Relaxed structures: Ag2HfCl6

In Ag2HfCl6, a fraction x of the Cl atoms was replaced by Br. Every composition used one cell of 9 atoms with 6 of these sites, and the atoms and the lattice relaxed.

Ag2HfCl6 (P-31m), relaxed in LDA (GPAW):
{"group": "P-31m", "cell": {"a": 6.451, "c": 5.732}, "sites": [["Ag", "2c", "1/3", "2/3", 0], ["Cl", "6k", 0, 0.3053, 0.2518], ["Hf", "1a", 0, 0, 0]]}

Ag2HfCl6 (P-31m), relaxed in vdW-DF2 (VASP):
{"group": "P-31m", "cell": {"a": 6.958, "c": 5.926}, "sites": [["Ag", "2c", "1/3", "2/3", 0], ["Cl", "6k", 0, 0.2942, 0.2463], ["Hf", "1a", 0, 0, 0]]}

Ag2HfBr2Cl4 (C2/m), relaxed in rVV10 (our DFT code):
{"group": "C2/m", "cell": {"a": 7.0, "b": 11.558, "c": 5.995, "beta": 92.35}, "sites": [["Ag", "4g", 0, 0.3379, 0], ["Br", "4i", 0.1866, 0.5, 0.7275], ["Cl", "8j", 0.1383, 0.1509, 0.7593], ["Hf", "2a", 0, 0, 0]]}

Ag2HfBr2Cl4 (C2/m), relaxed in r2SCAN+D3(BJ) (our DFT code):
{"group": "C2/m", "cell": {"a": 6.912, "b": 11.422, "c": 6.075, "beta": 92.57}, "sites": [["Ag", "4g", 0, 0.3394, 0], ["Br", "4i", 0.188, 0.5, 0.7324], ["Cl", "8j", 0.1396, 0.1513, 0.7673], ["Hf", "2a", 0, 0, 0]]}

Ag2HfBr2Cl4 (C2/m), relaxed in r2SCAN+rVV10 (our DFT code):
{"group": "C2/m", "cell": {"a": 6.896, "b": 11.367, "c": 6.058, "beta": 92.66}, "sites": [["Ag", "4g", 0, 0.3407, 0], ["Br", "4i", 0.1884, 0.5, 0.7295], ["Cl", "8j", 0.1403, 0.1519, 0.7667], ["Hf", "2a", 0, 0, 0]]}

Ag2HfBr4Cl2 (C2/m), relaxed in rVV10 (our DFT code):
{"group": "C2/m", "cell": {"a": 6.715, "b": 12.331, "c": 6.123, "beta": 95.72}, "sites": [["Ag", "4g", 0, 0.3264, 0], ["Br", "8j", 0.178, 0.1508, 0.2666], ["Cl", "4i", 0.2168, 0.5, 0.2275], ["Hf", "2a", 0, 0, 0]]}

Ag2HfBr4Cl2 (C2/m), relaxed in r2SCAN+D3(BJ) (our DFT code):
{"group": "C2/m", "cell": {"a": 6.648, "b": 12.156, "c": 6.205, "beta": 96.56}, "sites": [["Ag", "4g", 0, 0.3262, 0], ["Br", "8j", 0.1797, 0.1509, 0.2599], ["Cl", "4i", 0.2179, 0.5, 0.2201], ["Hf", "2a", 0, 0, 0]]}

Ag2HfBr4Cl2 (C2/m), relaxed in LDA (GPAW):
{"group": "C2/m", "cell": {"a": 6.491, "b": 11.71, "c": 6.013, "beta": 94.41}, "sites": [["Ag", "4g", 0, 0.328, 0], ["Br", "8j", 0.1738, 0.1541, 0.2654], ["Cl", "4i", 0.2076, 0.5, 0.2275], ["Hf", "2a", 0, 0, 0]]}

Ag2HfBr4Cl2 (C2/m), relaxed in r2SCAN+rVV10 (our DFT code):
{"group": "C2/m", "cell": {"a": 6.614, "b": 12.136, "c": 6.192, "beta": 97.26}, "sites": [["Ag", "4g", 0, 0.3254, 0], ["Br", "8j", 0.1824, 0.151, 0.2623], ["Cl", "4i", 0.2182, 0.5, 0.2198], ["Hf", "2a", 0, 0, 0]]}

Ag2HfBr5Cl (Cm), relaxed in rVV10 (our DFT code):
{"group": "Cm", "cell": {"a": 6.889, "b": 12.177, "c": 6.181, "beta": 92.27}, "sites": [["Ag", "4b", 0.0016, 0.3298, 0.0004], ["Br", "2a", 0.1962, 0.5, 0.2443], ["Br", "4b", 0.164, 0.1508, 0.259], ["Br", "4b", 0.3396, 0.3461, 0.7396], ["Cl", "2a", 0.2874, 0, 0.7633], ["Hf", "2a", 0.006, 0, 0.9943]]}

Ag2HfBr5Cl (Cm), relaxed in r2SCAN+D3(BJ) (our DFT code):
{"group": "Cm", "cell": {"a": 6.812, "b": 12.027, "c": 6.256, "beta": 92.4}, "sites": [["Ag", "4b", 0.0012, 0.3299, 0.999], ["Br", "2a", 0.1968, 0.5, 0.2383], ["Br", "4b", 0.1639, 0.1513, 0.2517], ["Br", "4b", 0.3398, 0.3466, 0.7465], ["Cl", "2a", 0.2883, 0, 0.7716], ["Hf", "2a", 0.0051, 0, 0.9956]]}

Ag2HfBr5Cl (Cm), relaxed in r2SCAN+rVV10 (our DFT code):
{"group": "Cm", "cell": {"a": 6.788, "b": 11.987, "c": 6.235, "beta": 92.4}, "sites": [["Ag", "4b", 0.499, 0.1703, 0.0016], ["Br", "2a", 0.3042, 0, 0.7606], ["Br", "4b", 0.1603, 0.1536, 0.2551], ["Br", "4b", 0.336, 0.3484, 0.7465], ["Cl", "2a", 0.2105, 0.5, 0.2291], ["Hf", "2a", 0.4948, 0.5, 0.0039]]}

Ag2HfBr6 (P-31m), relaxed in rVV10 (our DFT code):
{"group": "P-31m", "cell": {"a": 6.991, "c": 6.242}, "sites": [["Ag", "2c", "1/3", "2/3", 0], ["Br", "6k", 0, 0.3062, 0.2539], ["Hf", "1a", 0, 0, 0]]}

Ag2HfBr6 (P-31m), relaxed in r2SCAN+D3(BJ) (our DFT code):
{"group": "P-31m", "cell": {"a": 6.913, "c": 6.312}, "sites": [["Ag", "2c", "1/3", "2/3", 0], ["Br", "6k", 0, 0.306, 0.2468], ["Hf", "1a", 0, 0, 0]]}

Ag2HfBr6 (P-31m), relaxed in LDA (GPAW):
{"group": "P-31m", "cell": {"a": 6.711, "c": 6.117}, "sites": [["Ag", "2c", "1/3", "2/3", 0], ["Br", "6k", 0, 0.3109, 0.2535], ["Hf", "1a", 0, 0, 0]]}

Ag2HfBr6 (P-31m), relaxed in vdW-DF2 (VASP):
{"group": "P-31m", "cell": {"a": 7.248, "c": 6.425}, "sites": [["Ag", "2c", "1/3", "2/3", 0], ["Br", "6k", 0, 0.3003, 0.2469], ["Hf", "1a", 0, 0, 0]]}

Ag2HfBr6 (P-31m), relaxed in r2SCAN+rVV10 (our DFT code):
{"group": "P-31m", "cell": {"a": 6.889, "c": 6.291}, "sites": [["Ag", "2c", "1/3", "2/3", 0], ["Br", "6k", 0, 0.3067, 0.2482], ["Hf", "1a", 0, 0, 0]]}
